Relaxed structures from a DFT study of the reaction N-SiH2(NEt2)* + NH3 → N-SiH2(NH2)* + HNEt2 (co-reactant's ligand exchange; following N-H* + SiH2(NEt2)2 → N-SiH2(NEt2)* + HNEt2; the grafted Si is bonded to one NH of the surface) on β-Si3N4(0001) with 6.0 NH2 and 6.0 NH per nm²

They can include metastable forms and reference structures, such as a clean host or a free molecule. Learned potentials proposed many of the starting structures, and made any amorphous part.

A slab (H48N70Si46), relaxed in r2SCAN+rVV10 with the first 60 atoms held:
164
Lattice="13.1581 0 0 -6.5791 11.3953 0 0 0 27.5" pbc="T T F"
H 10.907 0.976 6
H 6.859 1.361 6
H 1.971 1.461 6
H 4.328 4.775 6
H 0.28 5.159 6
H 8.55 5.26 6
H -2.251 8.573 6
H 6.859 8.958 6
H 1.971 9.058 6
H 4.546 1.866 6.36
H -0.657 2.727 6.36
H 9.269 3.005 6.359
H -2.033 5.664 6.36
H 5.922 6.525 6.36
H 2.689 6.803 6.359
H 4.546 9.463 6.36
H -0.657 10.323 6.36
H -3.89 10.602 6.359
N 8.772 0 7.197
Si 10.487 0.212 7.197
Si 7.731 1.379 7.197
Si 1.52 2.207 7.197
N -0.203 2.392 7.197
N 4.609 2.426 7.197
N 8.752 2.779 7.197
N 2.193 3.798 7.197
Si 3.908 4.011 7.197
Si 1.152 5.177 7.197
Si 8.099 6.006 7.197
N -1.97 6.225 7.197
N 6.376 6.191 7.197
N 2.173 6.577 7.197
N -4.386 7.597 7.197
Si -2.672 7.809 7.197
Si 7.731 8.975 7.197
Si 1.52 9.804 7.197
N -0.203 9.989 7.197
N 4.609 10.023 7.197
N -4.406 10.375 7.197
N 4.386 0 8.649
N 10.985 1.02 8.649
N 1.97 1.372 8.649
N 6.783 1.406 8.649
Si 5.059 1.591 8.649
Si -1.152 2.42 8.649
Si 9.251 3.586 8.649
N -2.193 3.799 8.649
N 4.406 4.818 8.649
N 0.203 5.205 8.649
N 8.549 5.171 8.649
Si -1.52 5.389 8.649
Si 5.427 6.218 8.649
Si 2.672 7.384 8.649
N 4.386 7.597 8.649
N -2.173 8.617 8.649
N 1.97 8.969 8.649
N 6.782 9.003 8.649
Si 5.059 9.188 8.649
Si -1.152 10.017 8.649
Si -3.908 11.183 8.649
N 8.772 0 10.133
Si 10.493 0.201 10.103
Si 7.738 1.391 10.103
Si 1.506 2.208 10.101
N -0.219 2.393 10.094
N 4.617 2.413 10.095
N 8.76 2.792 10.095
N 2.194 3.799 10.13
Si 3.915 3.999 10.102
Si 1.159 5.188 10.102
Si 8.086 6.006 10.102
N -1.961 6.212 10.095
N 6.361 6.189 10.094
N 2.182 6.59 10.094
N -4.387 7.597 10.129
Si -2.666 7.798 10.103
Si 7.738 8.987 10.102
Si 1.506 9.804 10.101
N -0.218 9.989 10.093
N 4.616 10.009 10.095
N -4.4 10.389 10.094
N 4.383 0 11.645
N 10.992 1.002 11.557
N 1.951 1.377 11.556
N 6.793 1.422 11.559
Si 5.073 1.585 11.555
Si -1.162 2.41 11.556
Si 9.25 3.604 11.556
N -2.19 3.801 11.648
N 4.415 4.798 11.557
N 0.218 5.221 11.557
N 8.533 5.176 11.556
Si -1.502 5.389 11.558
Si 5.42 6.205 11.557
Si 2.671 7.399 11.554
N 4.389 7.595 11.649
N -2.171 8.601 11.555
N 1.953 8.971 11.556
N 6.795 9.018 11.556
Si 5.075 9.183 11.557
Si -1.167 10.006 11.551
Si -3.915 11.199 11.555
N -0.156 2.425 12.938
N 4.563 2.445 12.943
N 8.762 2.723 12.936
N 6.427 6.219 12.937
N -2.01 6.258 12.938
N 2.19 6.516 12.94
N -0.156 10.023 12.923
N 4.557 10.049 12.938
N -4.408 10.325 12.938
Si 10.479 0.231 13.023
Si 7.726 1.366 13.018
Si 1.537 2.209 13.019
Si 3.901 4.02 13.019
Si 1.147 5.158 13.02
Si 8.123 6.01 13.019
Si -2.675 7.831 13.026
Si 7.724 8.961 13.019
Si 1.535 9.813 13.013
N 8.772 0.002 13.183
N 2.196 3.797 13.182
N -4.383 7.601 13.181
H 4.132 1.814 13.619
H 9.521 2.673 13.615
H -0.497 3.099 13.622
H -2.416 5.627 13.628
H 2.97 6.428 13.594
H 6.086 6.897 13.618
H 4.176 9.418 13.639
H -3.648 10.279 13.617
H -0.532 10.637 13.64
H 1.8 7.956 14.319
N 10.916 1.133 14.428
N 2.1 1.377 14.427
N 4.34 4.93 14.422
N 0.149 5.098 14.429
N 8.685 5.177 14.423
N -2.257 8.729 14.438
N 2.002 8.949 14.435
N 6.723 8.89 14.427
N 6.748 1.335 14.457
H 6.066 2.082 14.512
H 1.785 0.427 14.563
H 11.896 1.345 14.553
H 8.382 4.223 14.555
H 5.318 5.142 14.557
H -0.507 5.854 14.565
H 6.074 9.649 14.581
H -1.292 8.903 14.684
H 10.504 0.773 15.279
H 7.333 1.341 15.285
H 2.034 1.914 15.281
H 3.903 4.625 15.28
H 0.651 4.894 15.282
H 8.639 5.706 15.283
H -2.78 8.464 15.261
H 7.213 8.649 15.277
H -0.184 10.835 15.908
Si 1.816 9.536 16.032
H 2.799 10.641 16.232
N 0.199 10.027 16.385
H 2.124 8.457 17.006
H -0.118 10.001 17.343

A slab (H48N70Si46), relaxed in r2SCAN+rVV10 with the first 60 atoms held:
164
Lattice="13.1581 0 0 -6.5791 11.3953 0 0 0 27.5" pbc="T T F"
H 10.907 0.976 6
H 6.859 1.361 6
H 1.971 1.461 6
H 4.328 4.775 6
H 0.28 5.159 6
H 8.55 5.26 6
H -2.251 8.573 6
H 6.859 8.958 6
H 1.971 9.058 6
H 4.546 1.866 6.36
H -0.657 2.727 6.36
H 9.269 3.005 6.359
H -2.033 5.664 6.36
H 5.922 6.525 6.36
H 2.689 6.803 6.359
H 4.546 9.463 6.36
H -0.657 10.323 6.36
H -3.89 10.602 6.359
N 8.772 0 7.197
Si 10.487 0.212 7.197
Si 7.731 1.379 7.197
Si 1.52 2.207 7.197
N -0.203 2.392 7.197
N 4.609 2.426 7.197
N 8.752 2.779 7.197
N 2.193 3.798 7.197
Si 3.908 4.011 7.197
Si 1.152 5.177 7.197
Si 8.099 6.006 7.197
N -1.97 6.225 7.197
N 6.376 6.191 7.197
N 2.173 6.577 7.197
N -4.386 7.597 7.197
Si -2.672 7.809 7.197
Si 7.731 8.975 7.197
Si 1.52 9.804 7.197
N -0.203 9.989 7.197
N 4.609 10.023 7.197
N -4.406 10.375 7.197
N 4.386 0 8.649
N 10.985 1.02 8.649
N 1.97 1.372 8.649
N 6.783 1.406 8.649
Si 5.059 1.591 8.649
Si -1.152 2.42 8.649
Si 9.251 3.586 8.649
N -2.193 3.799 8.649
N 4.406 4.818 8.649
N 0.203 5.205 8.649
N 8.549 5.171 8.649
Si -1.52 5.389 8.649
Si 5.427 6.218 8.649
Si 2.672 7.384 8.649
N 4.386 7.597 8.649
N -2.173 8.617 8.649
N 1.97 8.969 8.649
N 6.782 9.003 8.649
Si 5.059 9.188 8.649
Si -1.152 10.017 8.649
Si -3.908 11.183 8.649
Si 10.492 0.201 10.101
Si 7.738 1.389 10.102
Si 1.506 2.208 10.102
N -0.219 2.393 10.094
N 4.617 2.413 10.095
N 8.76 2.792 10.095
N 2.193 3.799 10.131
Si 3.915 3.998 10.102
Si 1.159 5.189 10.102
Si 8.086 6.006 10.102
N -1.962 6.212 10.095
N 6.36 6.191 10.095
N 2.182 6.591 10.094
N -4.386 7.597 10.131
Si -2.664 7.797 10.102
Si 7.739 8.986 10.1
Si 1.505 9.802 10.105
N -0.22 9.988 10.094
N 4.617 10.01 10.094
N -4.4 10.389 10.094
N 2.193 11.393 10.13
N 4.383 0.002 11.644
N 10.992 1.002 11.555
N 1.951 1.377 11.556
N 6.796 1.419 11.556
Si 5.078 1.587 11.556
Si -1.162 2.409 11.557
Si 9.245 3.601 11.557
N -2.193 3.798 11.649
N 4.413 4.799 11.556
N 0.216 5.221 11.557
N 8.531 5.176 11.557
Si -1.505 5.385 11.557
Si 5.416 6.205 11.556
Si 2.668 7.401 11.554
N -2.171 8.601 11.556
N 1.945 8.97 11.565
N 6.795 9.015 11.556
Si 5.076 9.184 11.551
Si -1.166 10.008 11.554
Si -3.913 11.2 11.555
N 4.387 7.597 11.652
N -0.155 2.421 12.937
N 4.572 2.451 12.94
N 8.75 2.725 12.938
N 6.425 6.222 12.936
N -2.019 6.252 12.937
N 2.194 6.507 12.937
N -0.164 10.027 12.933
N 4.565 10.053 12.932
N -4.405 10.322 12.938
Si 10.475 0.233 13.02
Si 7.722 1.362 13.023
Si 1.539 2.207 13.021
Si 3.903 4.019 13.02
Si 1.145 5.153 13.018
Si 8.119 6.007 13.022
Si -2.68 7.826 13.022
Si 7.725 8.96 13.015
Si 1.526 9.816 13.029
N 8.773 0 13.173
N 2.197 3.795 13.183
N -4.387 7.599 13.189
H 4.169 1.819 13.63
H 9.503 2.684 13.625
H -0.499 3.09 13.626
H -2.428 5.619 13.623
H 2.98 6.409 13.584
H 6.072 6.879 13.629
H 4.176 9.411 13.616
H -3.646 10.277 13.618
H -0.513 10.69 13.624
H 1.825 7.921 14.251
N 10.914 1.128 14.427
N 6.736 1.279 14.437
N 2.101 1.378 14.428
N 4.338 4.933 14.417
N 0.146 5.099 14.426
N 8.676 5.176 14.429
N -2.238 8.725 14.429
N 1.976 8.917 14.428
N 6.721 8.927 14.439
H 1.791 0.428 14.571
H 11.891 1.339 14.568
H 6.086 2.029 14.617
H 8.366 4.226 14.57
H 5.314 5.133 14.577
H -0.515 5.852 14.55
H -1.257 8.92 14.57
H 6.139 9.748 14.554
H 10.47 0.806 15.276
H 7.23 0.997 15.273
H 2.052 1.917 15.281
H 3.858 4.692 15.272
H 0.649 4.913 15.283
H 8.633 5.713 15.284
H -2.671 8.4 15.283
H 7.269 8.772 15.277
H 4.682 8.383 15.736
Si 2.457 9.276 16.021
H 2.542 10.764 16.12
N 3.898 8.417 16.373
H 1.497 8.841 17.076
H 4.182 8.234 17.322

A slab (H48N70Si46), relaxed in r2SCAN+rVV10 with the first 60 atoms held:
164
Lattice="13.1581 0 0 -6.5791 11.3953 0 0 0 27.5" pbc="T T F"
H 10.907 0.976 6
H 6.859 1.361 6
H 1.971 1.461 6
H 4.328 4.775 6
H 0.28 5.159 6
H 8.55 5.26 6
H -2.251 8.573 6
H 6.859 8.958 6
H 1.971 9.058 6
H 4.546 1.866 6.36
H -0.657 2.727 6.36
H 9.268 3.005 6.359
H -2.033 5.664 6.36
H 5.922 6.525 6.36
H 2.69 6.803 6.359
H 4.546 9.463 6.36
H -0.657 10.323 6.36
H -3.89 10.602 6.359
N 8.772 0 7.197
Si 10.487 0.212 7.197
Si 7.731 1.378 7.197
Si 1.52 2.207 7.197
N -0.203 2.392 7.197
N 4.609 2.426 7.197
N 8.752 2.779 7.197
N 2.193 3.798 7.197
Si 3.908 4.011 7.197
Si 1.152 5.177 7.197
Si 8.099 6.006 7.197
N -1.97 6.225 7.197
N 6.376 6.19 7.197
N 2.173 6.577 7.197
N -4.386 7.597 7.197
Si -2.672 7.809 7.197
Si 7.731 8.975 7.197
Si 1.52 9.804 7.197
N -0.203 9.989 7.197
N 4.609 10.023 7.197
N -4.406 10.375 7.197
N 4.386 0 8.649
N 10.985 1.02 8.649
N 1.97 1.372 8.649
N 6.782 1.406 8.649
Si 5.059 1.591 8.649
Si -1.152 2.42 8.649
Si 9.251 3.586 8.649
N -2.193 3.798 8.649
N 4.406 4.818 8.649
N 0.203 5.205 8.649
N 8.549 5.171 8.649
Si -1.52 5.39 8.649
Si 5.427 6.218 8.649
Si 2.672 7.384 8.649
N 4.386 7.597 8.649
N -2.173 8.617 8.649
N 1.97 8.969 8.649
N 6.782 9.003 8.649
Si 5.059 9.188 8.649
Si -1.152 10.017 8.649
Si -3.908 11.183 8.649
Si 10.492 0.201 10.102
Si 7.738 1.39 10.103
Si 1.505 2.208 10.102
N -0.219 2.392 10.095
N 4.618 2.414 10.095
N 8.76 2.792 10.094
N 2.192 3.799 10.132
Si 3.914 3.998 10.102
Si 1.158 5.189 10.102
Si 8.085 6.006 10.102
N -1.962 6.212 10.095
N 6.36 6.191 10.095
N 2.182 6.59 10.095
N -4.386 7.597 10.131
Si -2.665 7.797 10.102
Si 7.738 8.987 10.102
Si 1.505 9.803 10.104
N -0.22 9.987 10.094
N 4.616 10.01 10.095
N -4.399 10.389 10.095
N 2.193 11.393 10.132
N 4.384 0.003 11.646
N 10.988 1.003 11.555
N 1.952 1.377 11.556
N 6.798 1.418 11.556
Si 5.08 1.588 11.557
Si -1.164 2.408 11.557
Si 9.244 3.6 11.558
N 10.964 3.798 11.65
N 4.41 4.802 11.556
N 0.215 5.222 11.557
N 8.531 5.175 11.557
Si -1.506 5.385 11.556
Si 5.417 6.206 11.556
Si 2.669 7.4 11.555
N -2.17 8.601 11.556
N 1.946 8.969 11.563
N 6.796 9.016 11.557
Si 5.077 9.186 11.555
Si -1.167 10.009 11.553
Si -3.912 11.2 11.556
N 4.387 7.599 11.652
N -0.155 2.423 12.935
N 4.57 2.455 12.937
N 8.745 2.727 12.939
N 6.422 6.219 12.938
N -2.021 6.251 12.937
N 2.191 6.511 12.941
N -0.164 10.028 12.933
N 4.564 10.057 12.935
N -4.405 10.323 12.938
Si 10.473 0.236 13.022
Si 7.716 1.365 13.031
Si 1.539 2.208 13.02
Si 3.901 4.021 13.018
Si 1.144 5.155 13.018
Si 8.117 6.007 13.021
Si -2.683 7.825 13.018
Si 7.724 8.961 13.02
Si 1.527 9.816 13.021
N 8.772 -0.001 13.184
N 2.196 3.797 13.183
N -4.387 7.598 13.187
H 4.182 1.823 13.634
H 9.496 2.688 13.628
H -0.499 3.092 13.623
H -2.437 5.618 13.619
H 2.979 6.406 13.583
H 6.08 6.893 13.621
H 4.216 9.42 13.645
H -3.651 10.284 13.624
H -0.505 10.71 13.61
H 1.835 7.925 14.292
N 10.91 1.147 14.42
N 6.734 1.276 14.435
N 2.096 1.377 14.43
N 4.333 4.935 14.421
N 0.145 5.098 14.426
N 8.676 5.176 14.429
N -2.229 8.723 14.427
N 1.967 8.926 14.437
N 6.722 8.897 14.431
H -0.523 5.846 14.549
H -1.242 8.913 14.536
H 1.777 0.428 14.564
H 11.889 1.346 14.561
H 8.364 4.226 14.569
H 5.313 5.134 14.565
H 6.091 9.669 14.591
H 6.092 2.018 14.657
H 7.154 0.837 15.247
H 10.469 0.828 15.272
H 2.024 1.914 15.283
H 3.888 4.631 15.276
H 0.646 4.909 15.283
H 8.621 5.714 15.283
H -2.636 8.373 15.284
H 7.22 8.655 15.277
Si 2.334 9.402 16.026
H 3.625 10.135 16.17
H 0.204 10.235 16.687
N 1.172 10.523 16.65
H 2.452 8.136 16.808
H 1.408 11.02 17.498

A slab (H48N70Si46), relaxed in r2SCAN+rVV10 with the first 60 atoms held:
164
Lattice="13.1581 0 0 -6.5791 11.3953 0 0 0 27.5" pbc="T T F"
H 10.907 0.976 6
H 6.859 1.361 6
H 1.971 1.461 6
H 4.328 4.775 6
H 0.28 5.159 6
H 8.55 5.26 6
H -2.251 8.573 6
H 6.859 8.958 6
H 1.971 9.058 6
H 4.546 1.866 6.36
H -0.657 2.727 6.36
H 9.268 3.005 6.359
H -2.033 5.664 6.36
H 5.922 6.525 6.36
H 2.69 6.803 6.359
H 4.546 9.463 6.36
H -0.657 10.323 6.36
H -3.89 10.602 6.359
N 8.772 0 7.197
Si 10.487 0.212 7.197
Si 7.731 1.378 7.197
Si 1.52 2.207 7.197
N -0.203 2.392 7.197
N 4.609 2.426 7.197
N 8.752 2.779 7.197
N 2.193 3.798 7.197
Si 3.908 4.011 7.197
Si 1.152 5.177 7.197
Si 8.099 6.006 7.197
N -1.97 6.225 7.197
N 6.376 6.19 7.197
N 2.173 6.577 7.197
N -4.386 7.597 7.197
Si -2.672 7.809 7.197
Si 7.731 8.975 7.197
Si 1.52 9.804 7.197
N -0.203 9.989 7.197
N 4.609 10.023 7.197
N -4.406 10.375 7.197
N 4.386 0 8.649
N 10.985 1.02 8.649
N 1.97 1.372 8.649
N 6.782 1.406 8.649
Si 5.059 1.591 8.649
Si -1.152 2.42 8.649
Si 9.251 3.586 8.649
N -2.193 3.798 8.649
N 4.406 4.818 8.649
N 0.203 5.205 8.649
N 8.549 5.171 8.649
Si -1.52 5.39 8.649
Si 5.427 6.218 8.649
Si 2.672 7.384 8.649
N 4.386 7.597 8.649
N -2.173 8.617 8.649
N 1.97 8.969 8.649
N 6.782 9.003 8.649
Si 5.059 9.188 8.649
Si -1.152 10.017 8.649
Si -3.908 11.183 8.649
Si 10.492 0.201 10.102
Si 7.738 1.389 10.103
Si 1.506 2.208 10.102
N -0.219 2.393 10.095
N 4.617 2.413 10.095
N 8.76 2.792 10.095
N 2.193 3.799 10.131
Si 3.915 3.998 10.102
Si 1.159 5.189 10.102
Si 8.085 6.006 10.103
N -1.962 6.212 10.095
N 6.36 6.191 10.095
N 2.182 6.591 10.094
N -4.386 7.597 10.132
Si -2.665 7.798 10.103
Si 7.739 8.987 10.101
Si 1.505 9.802 10.105
N -0.22 9.988 10.094
N 4.616 10.01 10.094
N -4.4 10.389 10.095
N 2.193 11.393 10.131
N 4.383 0.002 11.645
N 10.991 1.002 11.555
N 1.951 1.377 11.557
N 6.796 1.419 11.556
Si 5.078 1.587 11.556
Si -1.162 2.409 11.557
Si 9.245 3.601 11.558
N -2.193 3.798 11.65
N 4.413 4.798 11.557
N 0.216 5.221 11.557
N 8.531 5.176 11.557
Si -1.505 5.386 11.557
Si 5.416 6.205 11.556
Si 2.668 7.401 11.554
N -2.171 8.601 11.557
N 1.944 8.97 11.565
N 6.795 9.015 11.556
Si 5.076 9.184 11.551
Si -1.166 10.008 11.554
Si -3.913 11.2 11.555
N 4.387 7.598 11.652
N -0.155 2.422 12.937
N 4.571 2.451 12.94
N 8.75 2.725 12.938
N 6.425 6.222 12.936
N -2.02 6.252 12.937
N 2.195 6.506 12.936
N -0.165 10.028 12.933
N 4.564 10.054 12.932
N -4.405 10.322 12.938
Si 10.474 0.234 13.02
Si 7.721 1.362 13.024
Si 1.539 2.207 13.022
Si 3.903 4.019 13.021
Si 1.146 5.153 13.019
Si 8.119 6.007 13.022
Si -2.68 7.826 13.022
Si 7.725 8.959 13.015
Si 1.525 9.816 13.03
N 8.773 -0.001 13.175
N 2.197 3.795 13.184
N -4.387 7.599 13.189
H 4.168 1.818 13.63
H 9.503 2.684 13.626
H -0.498 3.092 13.625
H -2.43 5.619 13.623
H 2.981 6.408 13.583
H 6.072 6.878 13.629
H 4.174 9.411 13.615
H -3.646 10.277 13.619
H -0.514 10.691 13.624
H 1.82 7.917 14.239
N 10.914 1.13 14.426
N 6.736 1.282 14.438
N 2.101 1.377 14.428
N 4.34 4.932 14.417
N 0.147 5.102 14.426
N 8.676 5.176 14.429
N -2.237 8.725 14.43
N 1.972 8.912 14.425
N 6.72 8.927 14.439
H -0.518 5.853 14.548
H 6.133 9.745 14.549
H 1.792 0.426 14.57
H 11.891 1.342 14.565
H 6.085 2.031 14.616
H 8.367 4.225 14.569
H 5.315 5.135 14.578
H -1.256 8.921 14.569
H 10.475 0.804 15.277
H 7.228 0.999 15.274
H 2.055 1.915 15.282
H 3.854 4.706 15.273
H 0.648 4.917 15.285
H 8.631 5.712 15.284
H -2.668 8.399 15.284
H 7.267 8.778 15.279
H 4.683 8.346 15.713
Si 2.464 9.244 16.02
H 2.564 10.73 16.139
N 3.899 8.366 16.352
H 1.505 8.802 17.073
H 4.186 8.168 17.297
